Relaxed structures from a DFT study of a regular O atom (as a self-trapping site) near the interface of amorphous HfO2 on amorphous In3GaZn2O8

They can include metastable forms and reference structures, such as a clean host or a free molecule. Learned potentials proposed many of the starting structures, and made any amorphous part.

A periodic cell (Ga10Hf40In30O160Zn20, charge +1, net moment 1 μB), relaxed in HSE06:
260
Lattice="11 0 0 0 11 0 0 0 26.6804" pbc="T T T"
O 4.324 5.795 0.333
In 1.709 9.27 0.275
O 5.076 0.02 0.506
O 3.472 8.308 0.714
Ga 0.827 4.095 0.755
O 10.493 5.408 0.888
In 9.64 1.83 0.965
Zn 5.087 1.882 1.105
O 0.394 7.811 1.118
O 7.031 5.318 1.421
Zn 6.895 7.406 1.408
O 7.415 9.703 1.468
O 8.847 7.377 1.554
In 9.603 9.412 1.795
In 1.9 0.963 1.947
O 0.598 2.604 1.906
O 0.693 10.237 1.901
O 1.929 5.086 1.963
In 4.848 9.537 1.967
In 3.656 6.542 2.117
In 8.896 5.288 2.346
Zn 7.218 0.408 2.38
O 3.57 2.164 2.43
Zn 5.943 4.139 2.445
Ga 0.729 6.485 2.399
O 9.232 0.421 2.485
O 6.455 2.291 2.513
O 5.378 7.641 2.747
O 9.176 3.225 2.765
O 3.108 10.425 2.919
Zn 3.027 3.831 3.267
O 2.113 7.386 3.258
O 4.607 5.05 3.437
O 10.485 5.995 3.644
O 5.749 10.709 3.571
In 1.518 9.274 3.7
Zn 4.198 0.861 3.857
O 10.242 9.111 3.883
Zn 7.777 2.468 3.977
In 0.002 3.36 4.005
O 7.891 5.635 4.237
O 0.651 1.287 4.309
In 9.928 0.127 4.532
O 1.847 4.005 4.747
In 5.755 6.589 4.661
In 9.218 7.4 4.673
O 7.989 0.684 4.934
O 7.26 8.107 4.862
In 6.609 9.937 5.343
O 3.447 1.316 5.516
O 9.793 3.676 5.636
O 7.06 3.103 5.685
O 3.812 6.908 5.667
O 1.826 9.302 5.747
Ga 8.083 4.665 5.855
In 2.59 5.26 6.221
In 1.508 1.105 6.262
O 6.311 5.523 6.348
O 4.718 9.705 6.335
O 10.63 0.015 6.533
Ga 3.329 8.465 6.517
O 9.884 7.907 6.555
Ga 4.236 0.402 6.921
In 7.609 1.429 6.949
Zn 5.5 3.596 6.874
Zn 0.298 9.154 6.981
O 7.429 10.365 7.211
O 5.552 1.569 7.398
O 3.827 4.259 7.492
O 8.807 5.295 7.457
O 1.009 5.491 7.486
In 10.562 3.953 7.666
O 2.717 0.273 7.921
O 0.833 2.231 7.925
Ga 9.144 7.025 7.947
O 9.065 2.296 8.072
Zn 6.356 6.048 8.169
O 2.801 8.095 8.248
In 10.284 0.56 8.572
O 7.532 7.542 8.743
O 6.327 4.077 8.808
O 0.461 9.746 8.87
Zn 1.464 6.7 8.979
In 7.024 9.647 9.091
O 10.404 7.001 9.295
Zn 5.415 1.314 9.411
Zn 2.124 1.91 9.358
In 4.298 4.453 9.536
In 2.598 9.767 9.529
O 5.011 10.379 9.58
O 7.28 1.247 9.735
O 9.024 10.025 9.745
In 8.01 3.345 9.751
O 10.024 4.218 9.794
O 5.258 6.409 9.825
O 3.977 2.444 9.89
O 2.654 5.636 10.255
Ga 10.491 8.78 10.262
O 10.413 1.176 10.524
O 2.309 0.426 10.747
O 1.324 8.016 10.717
Ga 9.791 5.882 10.783
In 6.995 7.032 10.977
In 3.767 7.169 11.123
O 1.641 2.94 11.192
O 7.998 5.248 11.172
O 6.634 9.049 11.166
In 8.509 0.567 11.254
O 9.153 7.639 11.329
Ga 5.154 10.112 11.532
In 10.602 3.009 11.573
O 3.566 9.129 11.556
Zn 0.744 0.36 11.841
O 8.509 2.688 11.774
In 3.553 1.897 11.921
O 4.034 4.038 12.124
In 2.027 4.761 12.107
O 10.792 9.663 12.092
O 5.417 0.861 12.237
O 10.867 5.211 12.174
O 5.392 6.721 12.543
In 1.309 8.297 12.79
Zn 8.039 4.191 12.906
O 8.052 10.685 13.033
In 9.109 8.777 13.08
O 10.827 1.497 13.161
O 2.58 6.571 13.192
Ga 4.969 5.07 13.275
O 2.623 0.989 13.572
O 5.202 9.837 13.688
O 6.391 4.082 13.822
O 10.687 7.469 13.868
O 1.234 3.918 13.958
Zn 5.863 8.027 13.961
O 7.723 7.745 14.119
Hf 6.361 0.393 14.205
Zn 3.367 10.34 14.318
O 9.183 4.592 14.426
Hf 10.97 5.561 14.372
Zn 9.786 0.729 14.697
Hf 1.196 2.018 14.673
O 2.219 8.75 14.671
O 4.314 5.274 15.017
O 5.214 1.912 15.122
Hf 3.127 6.968 15.339
O 8.073 0.455 15.394
O 0.49 10.947 15.407
Zn 8.296 6.686 15.554
O 10.45 2.438 15.669
O 4.891 7.945 15.666
Hf 5.813 3.885 15.782
O 1.484 5.891 15.832
O 2.481 2.363 16.223
O 5.872 10.744 16.204
O 10.009 5.936 16.261
O 3.127 10.695 16.289
O 7.478 2.802 16.411
Hf 9.255 3.85 16.436
O 6.955 5.43 16.399
Hf 1.368 9.727 16.669
Hf 4.336 1.177 16.835
O 7.65 7.89 17.08
Hf 5.817 8.886 17.185
Hf 7.776 0.91 17.318
O 2.5 7.802 17.289
O 4.658 3.417 17.393
O 10.806 8.286 17.378
O 0.131 4.107 17.605
Hf 0.645 6.406 17.645
O 9.46 10.685 17.674
Hf 1.997 3.306 17.891
O 8.646 4.661 18.228
O 9.243 2.076 18.256
Hf 7.12 6.016 18.346
Hf 9.051 8.808 18.335
O 5.944 1.256 18.36
O 5.326 7.324 18.435
O 4.497 9.832 18.511
O 7.213 9.986 18.515
O 1.287 10.668 18.477
O 3.343 1.855 18.659
O 2.184 5.163 18.712
O 0.896 2.131 19.122
Hf 10.484 0.569 19.23
Hf 5.136 2.946 19.428
Hf 10.061 3.675 19.444
O 6.093 4.707 19.416
Hf 3.602 8.107 19.365
O 10.698 5.885 19.512
O 8.354 7.191 19.5
O 1.512 7.721 19.765
O 10.016 9.482 20
Hf 5.879 10.615 20.008
Hf 2.492 0.663 20.087
O 6.904 2.747 20.414
Hf 1.534 5.773 20.638
O 3.629 6.533 20.639
O 4.6 1.09 20.693
O 9.847 1.942 20.713
O 8.755 4.534 20.743
O 2.741 9.718 20.728
O 5.082 8.996 20.922
O 0.648 0.187 20.999
O 0.506 3.988 21.034
O 4.268 3.709 21.144
Hf 9.316 6.383 21.141
Hf 0.713 9.083 21.193
O 7.336 10.708 21.328
O 2.325 1.911 21.705
O 0.113 6.993 21.89
Hf 0.336 2.152 22.086
Hf 7.553 3.674 22.123
O 8.072 7.648 22.112
Hf 4.366 5.514 22.25
O 6.388 5.301 22.403
O 2.252 5.655 22.545
Hf 3.905 9.156 22.606
Hf 8.218 9.581 22.631
Hf 4.168 2.17 22.652
O 1.966 8.585 22.82
O 10.23 9.425 22.79
O 4.221 0.057 23.098
O 8.791 5.339 23.082
O 6.247 2.393 23.159
O 8.943 2.661 23.286
O 4.787 7.393 23.284
O 4.06 4.052 23.645
O 0.607 0.697 23.721
O 0.454 3.268 23.818
Hf 7.233 6.674 23.825
Hf 1.346 6.897 23.83
O 7.256 8.733 24.227
O 8.633 10.963 24.204
O 3.215 1.839 24.549
Hf 9.755 4.223 24.567
Hf 7.556 1.724 24.656
Hf 10.509 10.271 24.687
O 3.749 9.23 24.84
O 6.137 0.26 24.921
O 10.913 5.944 24.886
O 5.747 5.834 25.013
O 2.804 6.324 25.042
O 0.587 8.531 25.243
Hf 4.132 0.141 25.261
Hf 1.183 1.911 25.267
O 8.02 3.558 25.435
O 8.397 6.343 25.467
Hf 3.848 4.36 25.615
Hf 4.475 7.42 25.612
Hf 7.28 9.945 26.084
O 10.862 0.583 26.193
O 10.585 3.13 26.202
O 9.283 9.193 26.203
O 2.156 3.534 26.277
Zn 6.751 4.706 26.303
O 5.261 3.205 26.407
Hf 10.017 7.149 26.36
O 2.394 0.322 26.51
O 6.059 8.32 26.53
O 7.978 1 26.588

A periodic cell (Ga10Hf40In30O160Zn20, charge +2), relaxed in HSE06:
260
Lattice="11 0 0 0 11 0 0 0 26.6804" pbc="T T T"
O 4.316 5.805 0.338
In 1.704 9.287 0.289
O 5.108 0.01 0.484
O 3.472 8.322 0.712
Ga 0.824 4.108 0.755
O 10.481 5.415 0.867
In 9.64 1.831 0.969
Zn 5.105 1.875 1.104
O 0.382 7.827 1.122
O 7.035 5.314 1.407
Zn 6.891 7.401 1.392
O 7.408 9.729 1.467
O 8.841 7.39 1.552
In 9.601 9.417 1.8
O 0.596 2.614 1.898
O 0.695 10.251 1.909
In 1.899 0.976 1.966
O 1.922 5.1 1.961
In 4.855 9.546 1.972
In 3.655 6.548 2.127
In 8.897 5.295 2.342
Zn 7.225 0.403 2.442
O 3.58 2.168 2.426
Zn 5.947 4.139 2.439
Ga 0.728 6.502 2.4
O 9.235 0.425 2.483
O 6.463 2.289 2.511
O 5.383 7.645 2.738
O 9.18 3.231 2.758
O 3.113 10.431 2.914
Zn 3.032 3.835 3.264
O 2.113 7.4 3.256
O 4.611 5.053 3.43
O 10.483 6.001 3.637
O 5.742 10.705 3.588
In 1.522 9.286 3.708
Zn 4.198 0.868 3.861
O 10.242 9.115 3.885
Zn 7.787 2.486 3.978
In 0.003 3.368 4.004
O 7.89 5.634 4.233
O 0.655 1.29 4.303
In 9.93 0.13 4.534
O 1.848 4.009 4.74
In 5.756 6.589 4.658
In 9.218 7.403 4.674
O 7.987 0.683 4.922
O 7.259 8.106 4.862
In 6.606 9.93 5.358
O 3.442 1.315 5.519
O 9.788 3.672 5.634
O 7.058 3.104 5.683
O 3.811 6.906 5.665
O 1.829 9.303 5.753
Ga 8.08 4.667 5.855
In 2.587 5.259 6.221
In 1.505 1.108 6.263
O 6.311 5.521 6.345
O 4.719 9.701 6.349
O 10.631 0.015 6.532
Ga 3.33 8.459 6.522
O 9.884 7.904 6.558
Ga 4.232 0.4 6.921
In 7.609 1.431 6.939
Zn 5.497 3.594 6.867
Zn 0.296 9.152 6.98
O 7.44 10.367 7.215
O 5.552 1.565 7.394
O 3.823 4.252 7.487
O 8.806 5.29 7.459
O 1.006 5.486 7.488
In 10.558 3.948 7.666
O 2.715 0.275 7.927
O 0.827 2.227 7.928
Ga 9.145 7.02 7.948
O 9.06 2.291 8.075
Zn 6.355 6.045 8.164
O 2.801 8.087 8.255
In 10.278 0.556 8.57
O 7.531 7.537 8.745
O 6.323 4.075 8.806
O 0.455 9.74 8.873
Zn 1.46 6.692 8.979
In 7.024 9.643 9.091
O 10.4 6.996 9.304
Zn 5.413 1.312 9.401
Zn 2.126 1.902 9.353
In 4.295 4.448 9.527
In 2.589 9.763 9.526
O 5.011 10.374 9.582
O 7.272 1.246 9.745
In 8.002 3.339 9.752
O 10.018 4.213 9.798
O 5.253 6.406 9.821
O 9.019 10.017 9.754
O 3.976 2.439 9.892
O 2.654 5.628 10.26
Ga 10.486 8.772 10.263
O 10.409 1.165 10.525
O 1.327 8.01 10.722
O 2.309 0.417 10.75
Ga 9.785 5.872 10.789
In 6.991 7.023 10.964
In 3.764 7.171 11.11
O 1.638 2.93 11.198
O 7.99 5.238 11.179
O 6.631 9.039 11.173
In 8.504 0.56 11.255
O 9.146 7.627 11.338
Ga 5.152 10.106 11.522
In 10.6 2.999 11.563
O 3.566 9.123 11.576
Zn 0.736 0.344 11.833
O 8.51 2.68 11.782
In 3.548 1.887 11.917
O 4.028 4.021 12.139
In 2.025 4.753 12.106
O 10.786 9.65 12.1
O 10.862 5.2 12.183
O 5.413 0.846 12.253
O 5.385 6.706 12.546
In 1.296 8.277 12.794
Zn 8.033 4.179 12.907
O 8.043 10.68 13.036
In 9.1 8.768 13.081
O 10.828 1.484 13.163
O 2.566 6.556 13.214
Ga 4.965 5.058 13.277
O 2.627 0.976 13.577
O 5.199 9.823 13.713
O 6.39 4.076 13.843
O 10.677 7.452 13.88
O 1.235 3.907 13.961
Zn 5.853 8.01 13.954
Hf 6.36 0.376 14.192
O 7.715 7.779 14.163
Zn 3.353 10.312 14.293
O 9.16 4.605 14.442
Hf 10.968 5.544 14.375
Zn 9.783 0.732 14.695
Hf 1.197 2.009 14.658
O 2.201 8.736 14.686
O 4.311 5.254 15.027
O 5.21 1.901 15.147
Hf 3.117 6.945 15.338
O 8.07 0.46 15.392
O 0.485 10.949 15.422
Zn 8.308 6.648 15.524
O 10.451 2.449 15.669
O 4.887 7.917 15.673
Hf 5.798 3.872 15.785
O 1.485 5.862 15.842
O 2.503 2.349 16.207
O 5.882 10.729 16.229
O 10.009 5.924 16.277
O 3.13 10.664 16.282
O 7.462 2.794 16.43
Hf 9.242 3.841 16.445
O 6.963 5.404 16.414
Hf 1.355 9.712 16.663
Hf 4.318 1.131 16.817
O 7.655 7.826 17.11
Hf 5.818 8.85 17.18
Hf 7.764 0.898 17.312
O 2.499 7.774 17.301
O 10.81 8.281 17.374
O 4.652 3.465 17.454
O 0.115 4.104 17.607
Hf 0.651 6.401 17.647
O 9.448 10.676 17.675
Hf 1.96 3.295 17.859
O 9.228 2.069 18.261
O 8.637 4.653 18.26
Hf 7.156 6.032 18.332
Hf 9.06 8.801 18.332
O 5.947 1.257 18.405
O 5.354 7.25 18.453
O 4.505 9.78 18.496
O 7.206 9.955 18.509
O 1.27 10.657 18.481
O 3.304 1.809 18.629
O 2.191 5.127 18.71
O 0.873 2.124 19.107
Hf 10.465 0.566 19.228
Hf 4.991 2.876 19.408
Hf 3.602 8.077 19.373
Hf 10.08 3.67 19.452
O 10.72 5.888 19.514
O 8.365 7.181 19.499
O 6.27 4.553 19.598
O 1.534 7.709 19.78
O 10.011 9.455 20.002
Hf 5.876 10.58 19.998
Hf 2.457 0.643 20.092
O 6.855 3.346 20.16
Hf 1.55 5.748 20.64
O 3.649 6.493 20.627
O 4.617 1.11 20.667
O 9.824 1.946 20.712
O 2.744 9.72 20.724
O 8.863 4.559 20.807
O 5.076 8.977 20.922
O 0.626 0.184 20.998
O 0.541 3.963 21.027
O 4.243 3.715 21.126
Hf 9.339 6.425 21.153
Hf 0.716 9.076 21.202
O 7.344 10.729 21.291
O 2.323 1.891 21.705
O 0.13 6.998 21.897
Hf 0.321 2.151 22.104
O 8.075 7.668 22.115
Hf 7.603 3.772 22.162
Hf 4.357 5.531 22.286
O 6.383 5.343 22.39
Hf 4.169 2.176 22.649
O 2.254 5.667 22.553
Hf 3.909 9.165 22.619
Hf 8.226 9.608 22.615
O 1.972 8.596 22.823
O 10.238 9.423 22.788
O 6.294 2.405 23.043
O 4.235 0.069 23.082
O 8.759 5.358 23.114
O 9.004 2.684 23.26
O 4.791 7.403 23.284
O 4.083 4.041 23.647
O 0.608 0.706 23.724
O 0.491 3.282 23.819
Hf 7.208 6.727 23.842
Hf 1.344 6.914 23.843
O 7.24 8.788 24.204
O 8.651 10.995 24.162
O 3.221 1.841 24.542
Hf 7.573 1.734 24.615
Hf 9.791 4.217 24.569
Hf 10.507 10.279 24.693
O 3.757 9.242 24.833
O 6.138 0.307 24.898
O 10.894 5.963 24.874
O 5.729 5.839 25.009
O 2.804 6.33 25.038
O 0.589 8.542 25.246
Hf 4.138 0.152 25.261
Hf 1.198 1.909 25.278
O 8.001 3.587 25.36
O 8.364 6.416 25.476
Hf 3.852 4.368 25.625
Hf 4.465 7.432 25.633
Hf 7.265 9.982 26.093
O 10.878 0.58 26.198
O 10.577 3.128 26.194
O 9.27 9.22 26.196
O 2.153 3.544 26.274
Zn 6.755 4.71 26.29
O 5.259 3.212 26.412
Hf 10.001 7.168 26.361
O 2.409 0.337 26.513
O 7.998 1.028 26.543
O 6.069 8.324 26.512
